Relaxed structures from a DFT study of an adlayer of atomic O on Ir(111)

They can include metastable forms and reference structures, such as a clean host or a free molecule. Learned potentials proposed many of the starting structures, and made any amorphous part.

A slab (Ir96O8), relaxed in rev-vdW-DF2 with the first 64 atoms held:
104
Lattice="10.9144 0 0 -5.4572 9.4522 0 0 0 27.5" pbc="T T F"
Ir 1.364 0.788 6
Ir 4.093 0.788 6
Ir 6.822 0.788 6
Ir 9.55 0.788 6
Ir 0 3.151 6
Ir 2.729 3.151 6
Ir 5.457 3.151 6
Ir 8.186 3.151 6
Ir -1.364 5.514 6
Ir 1.364 5.514 6
Ir 4.093 5.514 6
Ir 6.822 5.514 6
Ir -2.729 7.877 6
Ir 0 7.877 6
Ir 2.729 7.877 6
Ir 5.457 7.877 6
Ir 0 0 8.228
Ir 2.729 0 8.228
Ir 5.457 0 8.228
Ir 8.186 0 8.228
Ir -1.364 2.363 8.228
Ir 1.364 2.363 8.228
Ir 4.093 2.363 8.228
Ir 6.822 2.363 8.228
Ir -2.729 4.726 8.228
Ir 0 4.726 8.228
Ir 2.729 4.726 8.228
Ir 5.457 4.726 8.228
Ir -4.093 7.089 8.228
Ir -1.364 7.089 8.228
Ir 1.364 7.089 8.228
Ir 4.093 7.089 8.228
Ir 0 1.575 10.456
Ir 2.729 1.575 10.456
Ir 5.457 1.575 10.456
Ir 8.186 1.575 10.456
Ir -1.364 3.938 10.456
Ir 1.364 3.938 10.456
Ir 4.093 3.938 10.456
Ir 6.822 3.938 10.456
Ir -2.729 6.301 10.456
Ir 0 6.301 10.456
Ir 2.729 6.301 10.456
Ir 5.457 6.301 10.456
Ir -4.093 8.665 10.456
Ir -1.364 8.665 10.456
Ir 1.364 8.665 10.456
Ir 4.093 8.665 10.456
Ir 1.364 0.788 12.684
Ir 4.093 0.788 12.684
Ir 6.822 0.788 12.684
Ir 9.55 0.788 12.684
Ir 0 3.151 12.684
Ir 2.729 3.151 12.684
Ir 5.457 3.151 12.684
Ir 8.186 3.151 12.684
Ir -1.364 5.514 12.684
Ir 1.364 5.514 12.684
Ir 4.093 5.514 12.684
Ir 6.822 5.514 12.684
Ir -2.729 7.877 12.684
Ir 0 7.877 12.684
Ir 2.729 7.877 12.684
Ir 5.457 7.877 12.684
Ir 0.001 0.004 14.861
Ir 5.466 0.004 14.865
Ir 8.191 -0.001 14.943
Ir 6.817 2.34 14.919
Ir -1.362 2.362 14.865
Ir 1.367 2.359 14.939
Ir 4.094 2.384 14.903
Ir -0.003 4.718 14.931
Ir 2.727 4.726 14.864
Ir 5.457 4.721 14.927
Ir 8.183 4.723 14.86
Ir -1.344 7.094 14.926
Ir 1.383 7.084 14.902
Ir 4.076 7.096 14.925
Ir 6.807 7.077 14.897
Ir -2.722 9.445 14.918
Ir -0.003 1.57 17.123
Ir 5.459 1.571 17.125
Ir -1.394 3.945 17.124
Ir 6.826 3.925 17.101
Ir -2.733 6.283 17.06
Ir -4.072 8.642 17.105
Ir 1.386 8.668 17.139
Ir 2.655 1.483 17.171
Ir 8.107 1.551 17.215
Ir 1.264 3.887 17.188
Ir 4.143 3.928 17.186
Ir -0.068 6.248 17.178
Ir 2.734 6.321 17.198
Ir 5.528 6.25 17.17
Ir -1.406 8.62 17.176
Ir 4.049 8.65 17.195
O 4.12 0.788 18.435
O 9.587 0.829 18.447
O 2.712 3.102 18.388
O 1.319 5.485 18.447
O 0.03 7.884 18.42
O 5.526 7.882 18.422
O 8.168 3.207 18.458
O 4.15 5.503 18.47

A slab (Ir96O12), relaxed in rev-vdW-DF2 with the first 64 atoms held:
108
Lattice="10.9144 0 0 -5.4572 9.4522 0 0 0 27.5" pbc="T T F"
Ir 1.364 0.788 6
Ir 4.093 0.788 6
Ir 6.822 0.788 6
Ir 9.55 0.788 6
Ir 0 3.151 6
Ir 2.729 3.151 6
Ir 5.457 3.151 6
Ir 8.186 3.151 6
Ir -1.364 5.514 6
Ir 1.364 5.514 6
Ir 4.093 5.514 6
Ir 6.822 5.514 6
Ir -2.729 7.877 6
Ir 0 7.877 6
Ir 2.729 7.877 6
Ir 5.457 7.877 6
Ir 0 0 8.228
Ir 2.729 0 8.228
Ir 5.457 0 8.228
Ir 8.186 0 8.228
Ir -1.364 2.363 8.228
Ir 1.364 2.363 8.228
Ir 4.093 2.363 8.228
Ir 6.822 2.363 8.228
Ir -2.729 4.726 8.228
Ir 0 4.726 8.228
Ir 2.729 4.726 8.228
Ir 5.457 4.726 8.228
Ir -4.093 7.089 8.228
Ir -1.364 7.089 8.228
Ir 1.364 7.089 8.228
Ir 4.093 7.089 8.228
Ir 0 1.575 10.456
Ir 2.729 1.575 10.456
Ir 5.457 1.575 10.456
Ir 8.186 1.575 10.456
Ir -1.364 3.938 10.456
Ir 1.364 3.938 10.456
Ir 4.093 3.938 10.456
Ir 6.822 3.938 10.456
Ir -2.729 6.301 10.456
Ir 0 6.301 10.456
Ir 2.729 6.301 10.456
Ir 5.457 6.301 10.456
Ir -4.093 8.665 10.456
Ir -1.364 8.665 10.456
Ir 1.364 8.665 10.456
Ir 4.093 8.665 10.456
Ir 1.364 0.788 12.684
Ir 4.093 0.788 12.684
Ir 6.822 0.788 12.684
Ir 9.55 0.788 12.684
Ir 0 3.151 12.684
Ir 2.729 3.151 12.684
Ir 5.457 3.151 12.684
Ir 8.186 3.151 12.684
Ir -1.364 5.514 12.684
Ir 1.364 5.514 12.684
Ir 4.093 5.514 12.684
Ir 6.822 5.514 12.684
Ir -2.729 7.877 12.684
Ir 0 7.877 12.684
Ir 2.729 7.877 12.684
Ir 5.457 7.877 12.684
Ir 2.712 0.01 14.903
Ir 1.373 2.358 14.926
Ir 4.111 2.352 14.876
Ir 6.831 2.358 14.926
Ir 9.534 2.373 14.903
Ir -2.72 4.721 14.926
Ir 0.018 4.715 14.876
Ir 2.737 4.721 14.926
Ir 5.441 4.736 14.903
Ir -4.075 7.078 14.876
Ir -1.356 7.084 14.926
Ir 1.348 7.099 14.903
Ir 4.102 7.084 14.926
Ir -5.448 9.447 14.926
Ir 0.009 9.447 14.926
Ir 2.747 9.441 14.876
Ir 0.049 1.547 17.147
Ir 6.871 3.91 17.147
Ir 2.778 6.273 17.147
Ir -1.315 8.636 17.147
Ir 2.692 1.54 17.162
Ir 5.441 1.584 17.206
Ir 8.2 1.625 17.162
Ir -1.401 3.902 17.162
Ir 1.347 3.947 17.206
Ir 4.105 3.988 17.162
Ir -2.745 6.311 17.206
Ir 5.42 6.264 17.162
Ir 0.013 6.352 17.162
Ir 1.328 8.628 17.162
Ir -4.079 8.715 17.162
Ir 4.077 8.673 17.206
O 4.068 0.748 18.438
O 6.849 0.772 18.436
O 9.572 0.828 18.438
O -0.025 3.111 18.438
O 2.755 3.135 18.437
O 5.479 3.191 18.437
O -1.338 5.498 18.436
O 6.797 5.473 18.438
O 1.386 5.555 18.438
O 2.705 7.837 18.438
O -2.706 7.918 18.438
O 5.485 7.86 18.435

A slab (Ir96O12), relaxed in rev-vdW-DF2 with the first 64 atoms held:
108
Lattice="10.9144 0 0 -5.4572 9.4522 0 0 0 27.5" pbc="T T F"
Ir 1.364 0.788 6
Ir 4.093 0.788 6
Ir 6.822 0.788 6
Ir 9.55 0.788 6
Ir 0 3.151 6
Ir 2.729 3.151 6
Ir 5.457 3.151 6
Ir 8.186 3.151 6
Ir -1.364 5.514 6
Ir 1.364 5.514 6
Ir 4.093 5.514 6
Ir 6.822 5.514 6
Ir -2.729 7.877 6
Ir 0 7.877 6
Ir 2.729 7.877 6
Ir 5.457 7.877 6
Ir 0 0 8.228
Ir 2.729 0 8.228
Ir 5.457 0 8.228
Ir 8.186 0 8.228
Ir -1.364 2.363 8.228
Ir 1.364 2.363 8.228
Ir 4.093 2.363 8.228
Ir 6.822 2.363 8.228
Ir -2.729 4.726 8.228
Ir 0 4.726 8.228
Ir 2.729 4.726 8.228
Ir 5.457 4.726 8.228
Ir -4.093 7.089 8.228
Ir -1.364 7.089 8.228
Ir 1.364 7.089 8.228
Ir 4.093 7.089 8.228
Ir 0 1.575 10.456
Ir 2.729 1.575 10.456
Ir 5.457 1.575 10.456
Ir 8.186 1.575 10.456
Ir -1.364 3.938 10.456
Ir 1.364 3.938 10.456
Ir 4.093 3.938 10.456
Ir 6.822 3.938 10.456
Ir -2.729 6.301 10.456
Ir 0 6.301 10.456
Ir 2.729 6.301 10.456
Ir 5.457 6.301 10.456
Ir -4.093 8.665 10.456
Ir -1.364 8.665 10.456
Ir 1.364 8.665 10.456
Ir 4.093 8.665 10.456
Ir 1.364 0.788 12.684
Ir 4.093 0.788 12.684
Ir 6.822 0.788 12.684
Ir 9.55 0.788 12.684
Ir 0 3.151 12.684
Ir 2.729 3.151 12.684
Ir 5.457 3.151 12.684
Ir 8.186 3.151 12.684
Ir -1.364 5.514 12.684
Ir 1.364 5.514 12.684
Ir 4.093 5.514 12.684
Ir 6.822 5.514 12.684
Ir -2.729 7.877 12.684
Ir 0 7.877 12.684
Ir 2.729 7.877 12.684
Ir 5.457 7.877 12.684
Ir 0.018 0.011 14.9
Ir 5.441 0.011 14.905
Ir 1.362 2.341 14.9
Ir 4.108 2.376 14.903
Ir 6.826 2.359 14.925
Ir 9.532 2.372 14.888
Ir -2.724 4.722 14.925
Ir 0.022 4.738 14.9
Ir 2.723 4.702 14.906
Ir 5.44 4.734 14.913
Ir -1.383 7.095 14.906
Ir 1.364 7.088 14.905
Ir 4.11 7.104 14.907
Ir 6.817 7.068 14.902
Ir 2.728 9.425 14.9
Ir -2.727 9.45 14.942
Ir 0.039 1.55 17.137
Ir 8.224 1.615 17.13
Ir -1.382 3.881 17.131
Ir 6.892 3.895 17.15
Ir 1.347 3.984 17.149
Ir 0.097 6.271 17.148
Ir 2.688 6.323 17.09
Ir 1.439 8.592 17.148
Ir 4.044 8.652 17.15
Ir 2.642 1.561 17.162
Ir 5.448 1.573 17.206
Ir 4.069 3.952 17.244
Ir -2.734 6.307 17.206
Ir 5.431 6.311 17.244
Ir -1.334 8.645 17.222
Ir -4.127 8.741 17.162
O 6.89 0.734 18.396
O 4.04 0.809 18.437
O 9.55 0.796 18.432
O -0.009 3.142 18.433
O 5.525 3.164 18.448
O 6.841 5.445 18.448
O -1.286 5.477 18.395
O -2.775 7.907 18.437
O 2.647 3.136 18.457
O 3.951 5.593 18.471
O 0.092 7.821 18.465
O 5.427 7.95 18.459

A slab (Ir96O12), relaxed in rev-vdW-DF2 with the first 64 atoms held:
108
Lattice="10.9144 0 0 -5.4572 9.4522 0 0 0 27.5" pbc="T T F"
Ir 1.364 0.788 6
Ir 4.093 0.788 6
Ir 6.822 0.788 6
Ir 9.55 0.788 6
Ir 0 3.151 6
Ir 2.729 3.151 6
Ir 5.457 3.151 6
Ir 8.186 3.151 6
Ir -1.364 5.514 6
Ir 1.364 5.514 6
Ir 4.093 5.514 6
Ir 6.822 5.514 6
Ir -2.729 7.877 6
Ir 0 7.877 6
Ir 2.729 7.877 6
Ir 5.457 7.877 6
Ir 0 0 8.228
Ir 2.729 0 8.228
Ir 5.457 0 8.228
Ir 8.186 0 8.228
Ir -1.364 2.363 8.228
Ir 1.364 2.363 8.228
Ir 4.093 2.363 8.228
Ir 6.822 2.363 8.228
Ir -2.729 4.726 8.228
Ir 0 4.726 8.228
Ir 2.729 4.726 8.228
Ir 5.457 4.726 8.228
Ir -4.093 7.089 8.228
Ir -1.364 7.089 8.228
Ir 1.364 7.089 8.228
Ir 4.093 7.089 8.228
Ir 0 1.575 10.456
Ir 2.729 1.575 10.456
Ir 5.457 1.575 10.456
Ir 8.186 1.575 10.456
Ir -1.364 3.938 10.456
Ir 1.364 3.938 10.456
Ir 4.093 3.938 10.456
Ir 6.822 3.938 10.456
Ir -2.729 6.301 10.456
Ir 0 6.301 10.456
Ir 2.729 6.301 10.456
Ir 5.457 6.301 10.456
Ir -4.093 8.665 10.456
Ir -1.364 8.665 10.456
Ir 1.364 8.665 10.456
Ir 4.093 8.665 10.456
Ir 1.364 0.788 12.684
Ir 4.093 0.788 12.684
Ir 6.822 0.788 12.684
Ir 9.55 0.788 12.684
Ir 0 3.151 12.684
Ir 2.729 3.151 12.684
Ir 5.457 3.151 12.684
Ir 8.186 3.151 12.684
Ir -1.364 5.514 12.684
Ir 1.364 5.514 12.684
Ir 4.093 5.514 12.684
Ir 6.822 5.514 12.684
Ir -2.729 7.877 12.684
Ir 0 7.877 12.684
Ir 2.729 7.877 12.684
Ir 5.457 7.877 12.684
Ir 2.718 0.006 14.913
Ir 8.204 0.001 14.904
Ir 4.095 2.341 14.903
Ir -1.362 2.362 14.87
Ir 1.378 2.36 14.931
Ir 6.82 2.358 14.924
Ir -2.725 4.731 14.923
Ir 0.008 4.71 14.904
Ir 2.745 4.734 14.895
Ir 5.447 4.732 14.901
Ir -4.073 7.099 14.903
Ir -1.354 7.083 14.926
Ir 1.347 7.099 14.896
Ir 4.094 7.071 14.896
Ir -5.448 9.443 14.931
Ir 0.01 9.446 14.926
Ir -0.091 1.629 17.146
Ir 8.261 1.611 17.148
Ir -1.356 3.857 17.148
Ir 1.338 3.933 17.139
Ir 6.842 3.927 17.131
Ir 0.038 6.335 17.148
Ir 2.773 6.276 17.147
Ir 1.355 8.616 17.148
Ir 4.085 8.691 17.14
Ir 2.738 1.587 17.233
Ir 5.472 1.586 17.199
Ir 4.083 4.018 17.162
Ir -2.731 6.285 17.198
Ir 5.384 6.271 17.162
Ir -1.286 8.62 17.164
Ir -4.099 8.652 17.233
O 4.135 0.73 18.449
O 1.259 0.849 18.415
O 6.911 0.783 18.402
O 5.476 3.188 18.431
O -1.316 5.439 18.401
O 1.367 5.513 18.437
O 6.798 5.48 18.432
O -2.657 7.87 18.448
O 2.731 7.875 18.437
O 2.715 3.214 18.456
O 5.396 7.858 18.456
O 9.536 2.373 18.594

A slab (Ir96O12), relaxed in rev-vdW-DF2 with the first 64 atoms held:
108
Lattice="10.9144 0 0 -5.4572 9.4522 0 0 0 27.5" pbc="T T F"
Ir 1.364 0.788 6
Ir 4.093 0.788 6
Ir 6.822 0.788 6
Ir 9.55 0.788 6
Ir 0 3.151 6
Ir 2.729 3.151 6
Ir 5.457 3.151 6
Ir 8.186 3.151 6
Ir -1.364 5.514 6
Ir 1.364 5.514 6
Ir 4.093 5.514 6
Ir 6.822 5.514 6
Ir -2.729 7.877 6
Ir 0 7.877 6
Ir 2.729 7.877 6
Ir 5.457 7.877 6
Ir 0 0 8.228
Ir 2.729 0 8.228
Ir 5.457 0 8.228
Ir 8.186 0 8.228
Ir -1.364 2.363 8.228
Ir 1.364 2.363 8.228
Ir 4.093 2.363 8.228
Ir 6.822 2.363 8.228
Ir -2.729 4.726 8.228
Ir 0 4.726 8.228
Ir 2.729 4.726 8.228
Ir 5.457 4.726 8.228
Ir -4.093 7.089 8.228
Ir -1.364 7.089 8.228
Ir 1.364 7.089 8.228
Ir 4.093 7.089 8.228
Ir 0 1.575 10.456
Ir 2.729 1.575 10.456
Ir 5.457 1.575 10.456
Ir 8.186 1.575 10.456
Ir -1.364 3.938 10.456
Ir 1.364 3.938 10.456
Ir 4.093 3.938 10.456
Ir 6.822 3.938 10.456
Ir -2.729 6.301 10.456
Ir 0 6.301 10.456
Ir 2.729 6.301 10.456
Ir 5.457 6.301 10.456
Ir -4.093 8.665 10.456
Ir -1.364 8.665 10.456
Ir 1.364 8.665 10.456
Ir 4.093 8.665 10.456
Ir 1.364 0.788 12.684
Ir 4.093 0.788 12.684
Ir 6.822 0.788 12.684
Ir 9.55 0.788 12.684
Ir 0 3.151 12.684
Ir 2.729 3.151 12.684
Ir 5.457 3.151 12.684
Ir 8.186 3.151 12.684
Ir -1.364 5.514 12.684
Ir 1.364 5.514 12.684
Ir 4.093 5.514 12.684
Ir 6.822 5.514 12.684
Ir -2.729 7.877 12.684
Ir 0 7.877 12.684
Ir 2.729 7.877 12.684
Ir 5.457 7.877 12.684
Ir 5.47 0.008 14.902
Ir 4.09 2.345 14.906
Ir 9.557 2.343 14.896
Ir 1.366 2.364 14.924
Ir 6.821 2.364 14.944
Ir 0.002 4.727 14.907
Ir 2.749 4.74 14.898
Ir 5.462 4.726 14.931
Ir 8.175 4.719 14.868
Ir -4.093 7.112 14.871
Ir -1.365 7.081 14.913
Ir 1.362 7.108 14.879
Ir 4.091 7.082 14.941
Ir -2.727 9.444 14.931
Ir 5.438 9.439 14.876
Ir 2.724 9.448 14.958
Ir 1.276 3.94 17.127
Ir -1.327 3.967 17.087
Ir -2.71 6.31 17.097
Ir 0.025 1.625 17.154
Ir 2.72 1.571 17.174
Ir 5.443 1.553 17.211
Ir 8.233 1.614 17.201
Ir 4.081 4.024 17.156
Ir 6.877 3.982 17.203
Ir -0.088 6.235 17.164
Ir 2.735 6.237 17.164
Ir 5.448 6.271 17.159
Ir -4.059 8.615 17.163
Ir -1.434 8.558 17.153
Ir 1.334 8.595 17.248
Ir 4.126 8.653 17.232
O 4.053 0.696 18.413
O 1.354 0.777 18.436
O 6.846 0.798 18.442
O 9.61 0.834 18.448
O 2.687 3.21 18.394
O 5.419 3.202 18.425
O 1.3 5.472 18.447
O 8.312 3.248 18.46
O 6.901 5.585 18.455
O -0.107 7.776 18.471
O 2.744 7.777 18.464
O 5.511 7.821 18.458

A slab (Ir96O14), relaxed in rev-vdW-DF2 with the first 64 atoms held:
110
Lattice="10.9144 0 0 -5.4572 9.4522 0 0 0 27.5" pbc="T T F"
Ir 1.364 0.788 6
Ir 4.093 0.788 6
Ir 6.822 0.788 6
Ir 9.55 0.788 6
Ir 0 3.151 6
Ir 2.729 3.151 6
Ir 5.457 3.151 6
Ir 8.186 3.151 6
Ir -1.364 5.514 6
Ir 1.364 5.514 6
Ir 4.093 5.514 6
Ir 6.822 5.514 6
Ir -2.729 7.877 6
Ir 0 7.877 6
Ir 2.729 7.877 6
Ir 5.457 7.877 6
Ir 0 0 8.228
Ir 2.729 0 8.228
Ir 5.457 0 8.228
Ir 8.186 0 8.228
Ir -1.364 2.363 8.228
Ir 1.364 2.363 8.228
Ir 4.093 2.363 8.228
Ir 6.822 2.363 8.228
Ir -2.729 4.726 8.228
Ir 0 4.726 8.228
Ir 2.729 4.726 8.228
Ir 5.457 4.726 8.228
Ir -4.093 7.089 8.228
Ir -1.364 7.089 8.228
Ir 1.364 7.089 8.228
Ir 4.093 7.089 8.228
Ir 0 1.575 10.456
Ir 2.729 1.575 10.456
Ir 5.457 1.575 10.456
Ir 8.186 1.575 10.456
Ir -1.364 3.938 10.456
Ir 1.364 3.938 10.456
Ir 4.093 3.938 10.456
Ir 6.822 3.938 10.456
Ir -2.729 6.301 10.456
Ir 0 6.301 10.456
Ir 2.729 6.301 10.456
Ir 5.457 6.301 10.456
Ir -4.093 8.665 10.456
Ir -1.364 8.665 10.456
Ir 1.364 8.665 10.456
Ir 4.093 8.665 10.456
Ir 1.364 0.788 12.684
Ir 4.093 0.788 12.684
Ir 6.822 0.788 12.684
Ir 9.55 0.788 12.684
Ir 0 3.151 12.684
Ir 2.729 3.151 12.684
Ir 5.457 3.151 12.684
Ir 8.186 3.151 12.684
Ir -1.364 5.514 12.684
Ir 1.364 5.514 12.684
Ir 4.093 5.514 12.684
Ir 6.822 5.514 12.684
Ir -2.729 7.877 12.684
Ir 0 7.877 12.684
Ir 2.729 7.877 12.684
Ir 5.457 7.877 12.684
Ir 2.712 0.013 14.891
Ir 8.201 0.012 14.89
Ir -1.366 2.365 14.938
Ir 1.367 2.365 14.932
Ir 4.097 2.362 14.914
Ir 6.818 2.359 14.916
Ir -2.71 4.738 14.896
Ir -0.002 4.708 14.898
Ir 2.708 4.738 14.896
Ir 5.456 4.719 14.908
Ir -4.091 7.087 14.926
Ir -1.362 7.093 14.929
Ir 1.364 7.093 14.927
Ir 4.093 7.088 14.926
Ir -0.003 9.426 14.884
Ir 5.456 9.451 14.926
Ir 5.454 1.609 17.119
Ir 4.155 3.892 17.133
Ir 6.757 3.893 17.132
Ir -1.285 8.659 17.147
Ir 1.286 8.659 17.148
Ir 0.002 1.576 17.186
Ir 2.767 1.567 17.192
Ir 8.146 1.563 17.192
Ir -1.375 3.968 17.221
Ir 1.377 3.97 17.224
Ir -2.713 6.288 17.191
Ir 2.714 6.291 17.195
Ir 5.458 6.261 17.161
Ir -0.001 6.383 17.153
Ir -4.051 8.667 17.191
Ir 4.052 8.668 17.188
O 1.387 0.795 18.435
O 4.158 0.779 18.448
O 6.749 0.78 18.447
O 9.527 0.795 18.434
O -0.002 3.145 18.45
O 2.812 3.165 18.446
O 8.101 3.163 18.441
O 4.103 5.455 18.427
O 6.809 5.455 18.427
O 5.455 7.842 18.402
O -2.654 7.894 18.438
O 2.654 7.898 18.441
O -1.327 5.574 18.458
O 1.322 5.577 18.457

A slab (Ir96O14), relaxed in rev-vdW-DF2 with the first 64 atoms held:
110
Lattice="10.9144 0 0 -5.4572 9.4522 0 0 0 27.5" pbc="T T F"
Ir 1.364 0.788 6
Ir 4.093 0.788 6
Ir 6.822 0.788 6
Ir 9.55 0.788 6
Ir 0 3.151 6
Ir 2.729 3.151 6
Ir 5.457 3.151 6
Ir 8.186 3.151 6
Ir -1.364 5.514 6
Ir 1.364 5.514 6
Ir 4.093 5.514 6
Ir 6.822 5.514 6
Ir -2.729 7.877 6
Ir 0 7.877 6
Ir 2.729 7.877 6
Ir 5.457 7.877 6
Ir 0 0 8.228
Ir 2.729 0 8.228
Ir 5.457 0 8.228
Ir 8.186 0 8.228
Ir -1.364 2.363 8.228
Ir 1.364 2.363 8.228
Ir 4.093 2.363 8.228
Ir 6.822 2.363 8.228
Ir -2.729 4.726 8.228
Ir 0 4.726 8.228
Ir 2.729 4.726 8.228
Ir 5.457 4.726 8.228
Ir -4.093 7.089 8.228
Ir -1.364 7.089 8.228
Ir 1.364 7.089 8.228
Ir 4.093 7.089 8.228
Ir 0 1.575 10.456
Ir 2.729 1.575 10.456
Ir 5.457 1.575 10.456
Ir 8.186 1.575 10.456
Ir -1.364 3.938 10.456
Ir 1.364 3.938 10.456
Ir 4.093 3.938 10.456
Ir 6.822 3.938 10.456
Ir -2.729 6.301 10.456
Ir 0 6.301 10.456
Ir 2.729 6.301 10.456
Ir 5.457 6.301 10.456
Ir -4.093 8.665 10.456
Ir -1.364 8.665 10.456
Ir 1.364 8.665 10.456
Ir 4.093 8.665 10.456
Ir 1.364 0.788 12.684
Ir 4.093 0.788 12.684
Ir 6.822 0.788 12.684
Ir 9.55 0.788 12.684
Ir 0 3.151 12.684
Ir 2.729 3.151 12.684
Ir 5.457 3.151 12.684
Ir 8.186 3.151 12.684
Ir -1.364 5.514 12.684
Ir 1.364 5.514 12.684
Ir 4.093 5.514 12.684
Ir 6.822 5.514 12.684
Ir -2.729 7.877 12.684
Ir 0 7.877 12.684
Ir 2.729 7.877 12.684
Ir 5.457 7.877 12.684
Ir 2.745 0.01 14.899
Ir 8.168 0.007 14.89
Ir 1.365 2.34 14.896
Ir -1.36 2.361 14.926
Ir 4.092 2.363 14.939
Ir 6.824 2.363 14.925
Ir -2.726 4.726 14.926
Ir 0.008 4.729 14.908
Ir 2.732 4.73 14.916
Ir 5.456 4.706 14.89
Ir -1.383 7.1 14.896
Ir 1.369 7.085 14.914
Ir 4.116 7.103 14.883
Ir 6.82 7.087 14.927
Ir 0.001 9.447 14.932
Ir 5.457 9.447 14.929
Ir 1.376 4.015 17.133
Ir 0.074 6.268 17.133
Ir 2.701 6.284 17.119
Ir 5.426 6.369 17.147
Ir 4.14 8.595 17.145
Ir 8.209 1.537 17.191
Ir 0.025 1.566 17.189
Ir 2.703 1.567 17.222
Ir 5.46 1.571 17.188
Ir -1.326 3.955 17.162
Ir 4.088 3.976 17.192
Ir 6.803 3.969 17.189
Ir -2.723 6.317 17.194
Ir -4.16 8.622 17.151
Ir -1.381 8.638 17.225
Ir 1.395 8.633 17.193
O 9.577 0.712 18.435
O 6.831 0.762 18.435
O 0.049 3.187 18.427
O 2.68 3.216 18.441
O 5.443 3.166 18.434
O 8.219 3.167 18.403
O -1.305 5.533 18.427
O 4.067 5.578 18.446
O 6.769 5.566 18.439
O 0.033 7.795 18.446
O 2.773 7.821 18.448
O 1.334 0.721 18.457
O 4.102 0.79 18.452
O -2.802 7.88 18.456

A slab (Ir96O14), relaxed in rev-vdW-DF2 with the first 64 atoms held:
110
Lattice="10.9144 0 0 -5.4572 9.4522 0 0 0 27.5" pbc="T T F"
Ir 1.364 0.788 6
Ir 4.093 0.788 6
Ir 6.822 0.788 6
Ir 9.55 0.788 6
Ir 0 3.151 6
Ir 2.729 3.151 6
Ir 5.457 3.151 6
Ir 8.186 3.151 6
Ir -1.364 5.514 6
Ir 1.364 5.514 6
Ir 4.093 5.514 6
Ir 6.822 5.514 6
Ir -2.729 7.877 6
Ir 0 7.877 6
Ir 2.729 7.877 6
Ir 5.457 7.877 6
Ir 0 0 8.228
Ir 2.729 0 8.228
Ir 5.457 0 8.228
Ir 8.186 0 8.228
Ir -1.364 2.363 8.228
Ir 1.364 2.363 8.228
Ir 4.093 2.363 8.228
Ir 6.822 2.363 8.228
Ir -2.729 4.726 8.228
Ir 0 4.726 8.228
Ir 2.729 4.726 8.228
Ir 5.457 4.726 8.228
Ir -4.093 7.089 8.228
Ir -1.364 7.089 8.228
Ir 1.364 7.089 8.228
Ir 4.093 7.089 8.228
Ir 0 1.575 10.456
Ir 2.729 1.575 10.456
Ir 5.457 1.575 10.456
Ir 8.186 1.575 10.456
Ir -1.364 3.938 10.456
Ir 1.364 3.938 10.456
Ir 4.093 3.938 10.456
Ir 6.822 3.938 10.456
Ir -2.729 6.301 10.456
Ir 0 6.301 10.456
Ir 2.729 6.301 10.456
Ir 5.457 6.301 10.456
Ir -4.093 8.665 10.456
Ir -1.364 8.665 10.456
Ir 1.364 8.665 10.456
Ir 4.093 8.665 10.456
Ir 1.364 0.788 12.684
Ir 4.093 0.788 12.684
Ir 6.822 0.788 12.684
Ir 9.55 0.788 12.684
Ir 0 3.151 12.684
Ir 2.729 3.151 12.684
Ir 5.457 3.151 12.684
Ir 8.186 3.151 12.684
Ir -1.364 5.514 12.684
Ir 1.364 5.514 12.684
Ir 4.093 5.514 12.684
Ir 6.822 5.514 12.684
Ir -2.729 7.877 12.684
Ir 0 7.877 12.684
Ir 2.729 7.877 12.684
Ir 5.457 7.877 12.684
Ir 0.005 0.003 14.915
Ir 2.742 0.006 14.895
Ir 5.447 0.006 14.893
Ir 8.182 0.002 14.914
Ir 4.094 2.349 14.895
Ir 1.365 2.363 14.932
Ir 6.824 2.363 14.934
Ir 9.551 2.357 14.922
Ir -2.728 4.726 14.921
Ir 0.005 4.728 14.922
Ir 2.729 4.72 14.915
Ir 5.46 4.721 14.912
Ir -4.087 7.09 14.913
Ir -1.363 7.087 14.933
Ir 1.36 7.091 14.914
Ir 4.093 7.089 14.868
Ir 4.098 3.994 17.126
Ir 2.82 6.351 17.146
Ir 5.373 6.351 17.146
Ir -4.138 8.633 17.126
Ir 1.415 8.635 17.127
Ir 4.095 8.561 17.146
Ir 0.004 1.528 17.18
Ir 8.191 1.526 17.182
Ir 2.744 1.567 17.216
Ir 5.456 1.571 17.223
Ir -1.358 3.936 17.181
Ir 1.407 3.959 17.18
Ir 6.785 3.963 17.185
Ir -2.768 6.321 17.186
Ir 0.044 6.322 17.182
Ir -1.361 8.668 17.223
O 1.331 0.718 18.443
O 6.864 0.718 18.45
O 9.554 0.667 18.418
O 0.019 3.14 18.415
O 8.174 3.141 18.412
O 2.773 3.214 18.444
O -1.362 5.529 18.413
O 1.471 5.571 18.418
O 6.718 5.574 18.421
O 0.081 7.875 18.45
O 4.097 0.786 18.473
O 5.419 3.221 18.451
O -2.808 7.875 18.45
O 4.094 7.088 18.592
